Relaxed surfaces of Zr3O (R-3c)

Miller indices refer to the conventional cell with roughly a = 5.6 Å, c = 15.6 Å. A slab's termination, or an adsorbate's site, needn't be the most stable one. Unless it was free, the lattice is the bulk crystal's, which may come from another functional.

A (11-23) slab with H added as an adsorbate (1 H, 16 O and 48 Zr atoms), relaxed in r2SCAN with the first 33 atoms held:
65
Lattice="9.7968 0 0 -3.2656 11.8284 0 0 0 24.9352" pbc="T T F"
O 6.561 5.051 6.507
Zr 6.693 6.975 7.245
O 0.078 2.687 7.319
Zr 1.688 1.146 7.412
Zr 4.946 1.076 7.387
Zr 8.236 1.088 7.403
O -1.593 8.647 7.351
Zr 8.198 4.247 7.535
Zr 3.301 7.019 7.463
Zr 0.007 7.052 7.459
Zr 5 4.367 7.704
Zr 3.282 10.262 7.744
Zr 1.546 4.307 7.797
Zr -0.085 10.243 7.769
Zr 6.591 10.274 7.864
O 3.276 0.425 8.743
O 1.601 6.311 8.772
Zr -0.025 2.41 9.726
Zr 3.345 2.47 9.735
Zr 6.563 2.498 9.731
Zr 1.666 8.383 9.737
Zr -1.64 8.378 9.756
Zr 4.872 8.387 9.773
O 4.914 4.076 9.94
O 3.276 9.983 9.967
Zr 1.635 11.541 10.127
Zr 0.004 5.624 10.229
Zr 3.247 5.617 10.158
Zr 6.494 5.702 10.187
Zr -1.547 11.588 10.224
Zr 4.839 11.579 10.241
O 8.168 1.781 11.237
O 6.527 7.686 11.198
Zr 4.897 3.848 12.205
Zr 3.17 9.704 12.211
Zr 6.593 9.711 12.204
Zr 1.652 3.849 12.278
Zr 8.203 3.764 12.25
Zr 0 9.755 12.292
O -0.017 5.387 12.495
O -1.641 11.319 12.469
Zr 0.033 1.081 12.656
Zr 3.239 1.086 12.695
Zr 6.548 1.087 12.679
Zr -1.663 6.964 12.709
Zr 1.559 6.986 12.691
Zr 4.92 7.059 12.708
O 3.303 3.151 13.667
O 1.615 9.031 13.696
Zr 3.354 5.163 14.631
Zr 4.831 11.003 14.556
Zr -0.098 5.105 14.732
Zr -1.658 11.037 14.67
Zr 1.717 11.057 14.659
Zr 6.503 5.219 14.914
Zr 1.609 2.443 14.979
Zr 4.909 2.417 14.971
Zr 3.206 8.33 15.032
Zr -0.04 8.386 15.02
O 6.507 0.813 15.081
O 4.82 6.797 15.104
Zr 6.451 8.35 15.074
Zr 8.019 2.486 15.195
O 8.141 4.41 15.93
H -1.698 9.306 15.955

A (11-23) slab with H added as an adsorbate (1 H, 16 O and 48 Zr atoms), relaxed in r2SCAN with the first 33 atoms held:
65
Lattice="9.7968 0 0 -3.2656 11.8284 0 0 0 24.9352" pbc="T T F"
O 6.561 5.051 6.507
Zr 6.693 6.975 7.245
O 0.078 2.687 7.319
Zr 1.688 1.146 7.412
Zr 4.946 1.076 7.387
Zr 8.236 1.088 7.403
O -1.593 8.647 7.351
Zr 8.198 4.247 7.535
Zr 3.301 7.019 7.463
Zr 0.007 7.052 7.459
Zr 5 4.367 7.704
Zr 3.282 10.262 7.744
Zr 1.546 4.307 7.797
Zr -0.085 10.243 7.769
Zr 6.591 10.274 7.864
O 3.276 0.425 8.743
O 1.601 6.311 8.772
Zr -0.025 2.41 9.726
Zr 3.345 2.47 9.735
Zr 6.563 2.498 9.731
Zr 1.666 8.383 9.737
Zr -1.64 8.378 9.756
Zr 4.872 8.387 9.773
O 4.914 4.076 9.94
O 3.276 9.983 9.967
Zr 1.635 11.541 10.127
Zr 0.004 5.624 10.229
Zr 3.247 5.617 10.158
Zr 6.494 5.702 10.187
Zr -1.547 11.588 10.224
Zr 4.839 11.579 10.241
O 8.168 1.781 11.237
O 6.527 7.686 11.198
Zr 4.896 3.844 12.218
Zr 8.201 3.766 12.242
Zr 3.181 9.71 12.212
Zr 6.596 9.715 12.195
Zr 1.64 3.854 12.281
Zr -0.002 9.76 12.308
O -0.017 5.391 12.495
O -1.645 11.319 12.467
Zr 0.017 1.075 12.651
Zr 3.222 1.089 12.71
Zr 6.536 1.093 12.671
Zr -1.668 6.964 12.706
Zr 1.55 6.996 12.7
Zr 4.933 7.065 12.705
O 3.287 3.158 13.631
O 1.619 9.04 13.691
Zr 4.843 11.031 14.562
Zr -0.111 5.086 14.733
Zr 3.339 5.142 14.654
Zr -1.647 11.046 14.693
Zr 1.713 11.049 14.665
Zr 6.489 5.224 14.89
Zr 4.86 2.399 15.011
Zr 1.588 2.455 14.991
Zr 3.203 8.301 15.016
Zr -0.058 8.392 15.049
Zr 6.453 8.381 15.022
O 6.475 0.843 15.074
O 4.816 6.775 15.108
Zr 7.989 2.493 15.188
O 8.115 4.417 15.923
H 3.235 3.342 16.039

A (11-23) slab with OH added as an adsorbate (1 H, 17 O and 48 Zr atoms), relaxed in r2SCAN with the first 33 atoms held:
66
Lattice="9.7968 0 0 -3.2656 11.8284 0 0 0 24.9352" pbc="T T F"
O 6.561 5.051 6.507
Zr 6.693 6.975 7.245
O 0.078 2.687 7.319
Zr 1.688 1.146 7.412
Zr 4.946 1.076 7.387
Zr 8.236 1.088 7.403
O -1.593 8.647 7.351
Zr 8.198 4.247 7.535
Zr 3.301 7.019 7.463
Zr 0.007 7.052 7.459
Zr 5 4.367 7.704
Zr 3.282 10.262 7.744
Zr 1.546 4.307 7.797
Zr -0.085 10.243 7.769
Zr 6.591 10.274 7.864
O 3.276 0.425 8.743
O 1.601 6.311 8.772
Zr -0.025 2.41 9.726
Zr 3.345 2.47 9.735
Zr 6.563 2.498 9.731
Zr 1.666 8.383 9.737
Zr -1.64 8.378 9.756
Zr 4.872 8.387 9.773
O 4.914 4.076 9.94
O 3.276 9.983 9.967
Zr 1.635 11.541 10.127
Zr 0.004 5.624 10.229
Zr 3.247 5.617 10.158
Zr 6.494 5.702 10.187
Zr -1.547 11.588 10.224
Zr 4.839 11.579 10.241
O 8.168 1.781 11.237
O 6.527 7.686 11.198
Zr 4.891 3.842 12.202
Zr 8.206 3.768 12.246
Zr 3.177 9.704 12.209
Zr 6.593 9.711 12.219
Zr 1.651 3.843 12.277
Zr 0 9.75 12.303
O -0.015 5.387 12.493
O -1.639 11.32 12.465
Zr 0.034 1.078 12.651
Zr 3.241 1.088 12.687
Zr 6.547 1.1 12.676
Zr -1.661 6.97 12.728
Zr 1.562 6.982 12.689
Zr 4.92 7.048 12.698
O 3.298 3.144 13.669
O 1.628 9.027 13.687
Zr 4.818 11.013 14.539
Zr 3.349 5.153 14.63
Zr 1.721 11.054 14.644
Zr -0.098 5.101 14.73
Zr -1.637 11.055 14.656
Zr 6.495 5.192 14.894
Zr 1.591 2.424 14.973
Zr 4.898 2.404 14.972
Zr 3.219 8.323 15.027
Zr 0 8.368 15.042
O 6.507 0.809 15.072
O 4.817 6.781 15.093
Zr 6.451 8.3 15.089
Zr 8.021 2.479 15.203
O 8.14 4.407 15.931
O -1.682 9.235 16.18
H -1.652 9.483 17.112

A (11-23) slab with OH added as an adsorbate (1 H, 17 O and 48 Zr atoms), relaxed in r2SCAN with the first 33 atoms held:
66
Lattice="9.7968 0 0 -3.2656 11.8284 0 0 0 24.9352" pbc="T T F"
O 6.561 5.051 6.507
Zr 6.693 6.975 7.245
O 0.078 2.687 7.319
Zr 1.688 1.146 7.412
Zr 4.946 1.076 7.387
Zr 8.236 1.088 7.403
O -1.593 8.647 7.351
Zr 8.198 4.247 7.535
Zr 3.301 7.019 7.463
Zr 0.007 7.052 7.459
Zr 5 4.367 7.704
Zr 3.282 10.262 7.744
Zr 1.546 4.307 7.797
Zr -0.085 10.243 7.769
Zr 6.591 10.274 7.864
O 3.276 0.425 8.743
O 1.601 6.311 8.772
Zr -0.025 2.41 9.726
Zr 3.345 2.47 9.735
Zr 6.563 2.498 9.731
Zr 1.666 8.383 9.737
Zr -1.64 8.378 9.756
Zr 4.872 8.387 9.773
O 4.914 4.076 9.94
O 3.276 9.983 9.967
Zr 1.635 11.541 10.127
Zr 0.004 5.624 10.229
Zr 3.247 5.617 10.158
Zr 6.494 5.702 10.187
Zr -1.547 11.588 10.224
Zr 4.839 11.579 10.241
O 8.168 1.781 11.237
O 6.527 7.686 11.198
Zr 4.886 3.847 12.234
Zr 3.188 9.708 12.214
Zr 6.595 9.714 12.188
Zr 8.215 3.762 12.252
Zr 1.643 3.866 12.299
Zr -0.001 9.765 12.307
O -0.013 5.398 12.494
O -1.644 11.315 12.461
Zr 0.017 1.06 12.622
Zr 3.215 1.095 12.732
Zr 6.527 1.102 12.674
Zr -1.666 6.974 12.694
Zr 1.552 7.001 12.704
Zr 4.926 7.069 12.697
O 3.275 3.16 13.675
O 1.619 9.04 13.689
Zr 4.868 11.045 14.554
Zr -0.142 5.118 14.726
Zr 3.359 5.153 14.691
Zr 1.73 11.043 14.657
Zr -1.68 11.051 14.686
Zr 6.488 5.228 14.827
Zr 1.467 2.418 14.969
Zr 4.872 2.372 15.046
Zr 3.197 8.298 15.018
Zr -0.059 8.399 15.049
Zr 6.445 8.388 15.017
O 6.476 0.834 15.063
O 4.816 6.778 15.107
Zr 7.995 2.503 15.225
O 8.093 4.434 15.918
O 3.143 3.299 16.161
H 3.077 3.412 17.114

A (11-23) slab with N added as an adsorbate (1 N, 16 O and 48 Zr atoms), relaxed in r2SCAN with the first 33 atoms held:
65
Lattice="9.7968 0 0 -3.2656 11.8284 0 0 0 24.9352" pbc="T T F"
O 6.561 5.051 6.507
Zr 6.693 6.975 7.245
O 0.078 2.687 7.319
Zr 1.688 1.146 7.412
Zr 4.946 1.076 7.387
Zr 8.236 1.088 7.403
O -1.593 8.647 7.351
Zr 8.198 4.247 7.535
Zr 3.301 7.019 7.463
Zr 0.007 7.052 7.459
Zr 5 4.367 7.704
Zr 3.282 10.262 7.744
Zr 1.546 4.307 7.797
Zr -0.085 10.243 7.769
Zr 6.591 10.274 7.864
O 3.276 0.425 8.743
O 1.601 6.311 8.772
Zr -0.025 2.41 9.726
Zr 3.345 2.47 9.735
Zr 6.563 2.498 9.731
Zr 1.666 8.383 9.737
Zr -1.64 8.378 9.756
Zr 4.872 8.387 9.773
O 4.914 4.076 9.94
O 3.276 9.983 9.967
Zr 1.635 11.541 10.127
Zr 0.004 5.624 10.229
Zr 3.247 5.617 10.158
Zr 6.494 5.702 10.187
Zr -1.547 11.588 10.224
Zr 4.839 11.579 10.241
O 8.168 1.781 11.237
O 6.527 7.686 11.198
Zr 4.846 3.822 12.191
Zr 8.203 3.78 12.236
Zr 3.172 9.729 12.208
Zr 6.584 9.717 12.22
Zr 1.629 3.84 12.334
Zr -0.012 9.742 12.322
O -0.034 5.414 12.519
O -1.642 11.313 12.482
Zr 0.015 1.079 12.671
Zr 3.234 1.077 12.723
Zr 6.553 1.131 12.689
Zr -1.669 6.982 12.654
Zr 1.583 6.997 12.713
Zr 4.908 7.063 12.681
O 3.299 3.124 13.687
O 1.628 9.05 13.72
Zr 3.413 5.166 14.628
Zr 6.503 5.171 14.622
Zr 4.814 11.029 14.57
Zr -0.16 5.126 14.736
Zr -1.672 11.035 14.705
Zr 1.716 11.086 14.662
Zr 4.926 2.44 15.02
N -1.649 6.753 15.011
Zr -0.038 8.311 15.04
Zr 3.271 8.357 15.009
O 6.504 0.865 15.084
Zr 8.19 2.384 15.074
Zr 1.656 2.511 15.102
O 4.89 6.794 15.09
Zr 6.57 8.264 15.059
O -0.004 3.359 15.934

A (11-23) slab (16 O and 48 Zr atoms), relaxed in r2SCAN with the first 33 atoms held:
64
Lattice="9.7968 0 0 -3.2656 11.8284 0 0 0 24.9352" pbc="T T F"
O 6.561 5.051 6.507
Zr 6.693 6.975 7.245
O 0.078 2.687 7.319
Zr 1.688 1.146 7.412
Zr 4.946 1.076 7.387
Zr 8.236 1.088 7.403
O -1.593 8.647 7.351
Zr 8.198 4.247 7.535
Zr 3.301 7.019 7.463
Zr 0.007 7.052 7.459
Zr 5 4.367 7.704
Zr 3.282 10.262 7.744
Zr 1.546 4.307 7.797
Zr -0.085 10.243 7.769
Zr 6.591 10.274 7.864
O 3.276 0.425 8.743
O 1.601 6.311 8.772
Zr -0.025 2.41 9.726
Zr 3.345 2.47 9.735
Zr 6.563 2.498 9.731
Zr 1.666 8.383 9.737
Zr -1.64 8.378 9.756
Zr 4.872 8.387 9.773
O 4.914 4.076 9.94
O 3.276 9.983 9.967
Zr 1.635 11.541 10.127
Zr 0.004 5.624 10.229
Zr 3.247 5.617 10.158
Zr 6.494 5.702 10.187
Zr -1.547 11.588 10.224
Zr 4.839 11.579 10.241
O 8.168 1.781 11.237
O 6.527 7.686 11.198
Zr 4.85 3.82 12.19
Zr 3.178 9.724 12.209
Zr 6.593 9.723 12.193
Zr 1.631 3.823 12.315
Zr 8.208 3.783 12.252
Zr 0 9.739 12.329
O -0.027 5.407 12.506
O -1.637 11.31 12.479
Zr 0.02 1.08 12.671
Zr 3.246 1.069 12.715
Zr 6.567 1.12 12.692
Zr -1.636 7.005 12.654
Zr 1.581 6.988 12.711
Zr 4.943 7.069 12.691
O 3.299 3.116 13.682
O 1.643 9.04 13.701
Zr 6.43 5.111 14.597
Zr 3.373 5.158 14.614
Zr 4.842 10.996 14.573
Zr -0.019 5.069 14.713
Zr -1.642 11.015 14.701
Zr 1.723 11.068 14.67
Zr 4.942 2.439 15.009
Zr 3.267 8.324 15.006
Zr 6.562 8.323 15.002
O 6.515 0.848 15.079
Zr 8.202 2.351 15.094
Zr 1.675 2.478 15.109
O 4.884 6.767 15.078
Zr 0.019 8.391 15.107
O 0.002 3.324 15.938

A (11-23) slab with H added as an adsorbate (1 H, 16 O and 48 Zr atoms), relaxed in r2SCAN with the first 33 atoms held:
65
Lattice="9.7968 0 0 -3.2656 11.8284 0 0 0 24.9352" pbc="T T F"
O 6.561 5.051 6.507
Zr 6.693 6.975 7.245
O 0.078 2.687 7.319
Zr 1.688 1.146 7.412
Zr 4.946 1.076 7.387
Zr 8.236 1.088 7.403
O -1.593 8.647 7.351
Zr 8.198 4.247 7.535
Zr 3.301 7.019 7.463
Zr 0.007 7.052 7.459
Zr 5 4.367 7.704
Zr 3.282 10.262 7.744
Zr 1.546 4.307 7.797
Zr -0.085 10.243 7.769
Zr 6.591 10.274 7.864
O 3.276 0.425 8.743
O 1.601 6.311 8.772
Zr -0.025 2.41 9.726
Zr 3.345 2.47 9.735
Zr 6.563 2.498 9.731
Zr 1.666 8.383 9.737
Zr -1.64 8.378 9.756
Zr 4.872 8.387 9.773
O 4.914 4.076 9.94
O 3.276 9.983 9.967
Zr 1.635 11.541 10.127
Zr 0.004 5.624 10.229
Zr 3.247 5.617 10.158
Zr 6.494 5.702 10.187
Zr -1.547 11.588 10.224
Zr 4.839 11.579 10.241
O 8.168 1.781 11.237
O 6.527 7.686 11.198
Zr 4.851 3.825 12.19
Zr 3.168 9.723 12.208
Zr 6.593 9.718 12.202
Zr 1.63 3.823 12.316
Zr 8.208 3.782 12.255
Zr 0.003 9.741 12.313
O -0.029 5.405 12.506
O -1.633 11.314 12.479
Zr 0.021 1.076 12.666
Zr 3.25 1.069 12.713
Zr 6.571 1.116 12.694
Zr -1.636 7.004 12.663
Zr 1.586 6.98 12.7
Zr 4.935 7.07 12.687
O 3.301 3.111 13.682
O 1.641 9.031 13.702
Zr 6.435 5.11 14.599
Zr 3.372 5.156 14.611
Zr 4.846 10.981 14.56
Zr -0.012 5.065 14.716
Zr -1.656 11.021 14.681
Zr 1.728 11.07 14.667
Zr 4.947 2.439 15.008
Zr 3.264 8.328 15.013
O 6.524 0.842 15.076
Zr 8.208 2.343 15.093
Zr 1.68 2.469 15.113
O 4.882 6.776 15.069
Zr 6.543 8.29 15.052
Zr 0.024 8.372 15.062
O 0.007 3.318 15.937
H -1.648 9.284 15.959

A (11-23) slab with H added as an adsorbate (1 H, 16 O and 48 Zr atoms), relaxed in r2SCAN with the first 33 atoms held:
65
Lattice="9.7968 0 0 -3.2656 11.8284 0 0 0 24.9352" pbc="T T F"
O 6.561 5.051 6.507
Zr 6.693 6.975 7.245
O 0.078 2.687 7.319
Zr 1.688 1.146 7.412
Zr 4.946 1.076 7.387
Zr 8.236 1.088 7.403
O -1.593 8.647 7.351
Zr 8.198 4.247 7.535
Zr 3.301 7.019 7.463
Zr 0.007 7.052 7.459
Zr 5 4.367 7.704
Zr 3.282 10.262 7.744
Zr 1.546 4.307 7.797
Zr -0.085 10.243 7.769
Zr 6.591 10.274 7.864
O 3.276 0.425 8.743
O 1.601 6.311 8.772
Zr -0.025 2.41 9.726
Zr 3.345 2.47 9.735
Zr 6.563 2.498 9.731
Zr 1.666 8.383 9.737
Zr -1.64 8.378 9.756
Zr 4.872 8.387 9.773
O 4.914 4.076 9.94
O 3.276 9.983 9.967
Zr 1.635 11.541 10.127
Zr 0.004 5.624 10.229
Zr 3.247 5.617 10.158
Zr 6.494 5.702 10.187
Zr -1.547 11.588 10.224
Zr 4.839 11.579 10.241
O 8.168 1.781 11.237
O 6.527 7.686 11.198
Zr 4.85 3.818 12.191
Zr 3.197 9.74 12.209
Zr 6.59 9.714 12.196
Zr 1.632 3.822 12.311
Zr 8.212 3.783 12.254
Zr 0.013 9.751 12.308
O -0.026 5.407 12.499
O -1.626 11.304 12.49
Zr 0.009 1.069 12.674
Zr 3.244 1.075 12.71
Zr 6.563 1.118 12.701
Zr -1.63 7.003 12.664
Zr 1.586 6.989 12.7
Zr 4.934 7.051 12.69
O 3.295 3.113 13.685
O 1.652 9.052 13.697
Zr 6.434 5.104 14.593
Zr 3.368 5.154 14.611
Zr -0.009 5.071 14.709
Zr -1.704 11 14.696
Zr 4.874 11.004 14.686
Zr 1.74 11.078 14.666
Zr 4.934 2.441 15.012
Zr 3.257 8.323 15.004
Zr -0.008 8.393 15.045
O 6.511 0.851 15.092
Zr 8.197 2.357 15.102
Zr 1.663 2.471 15.105
O 4.896 6.761 15.074
Zr 6.485 8.369 15.071
O -0.001 3.331 15.941
H 6.506 10.306 15.863
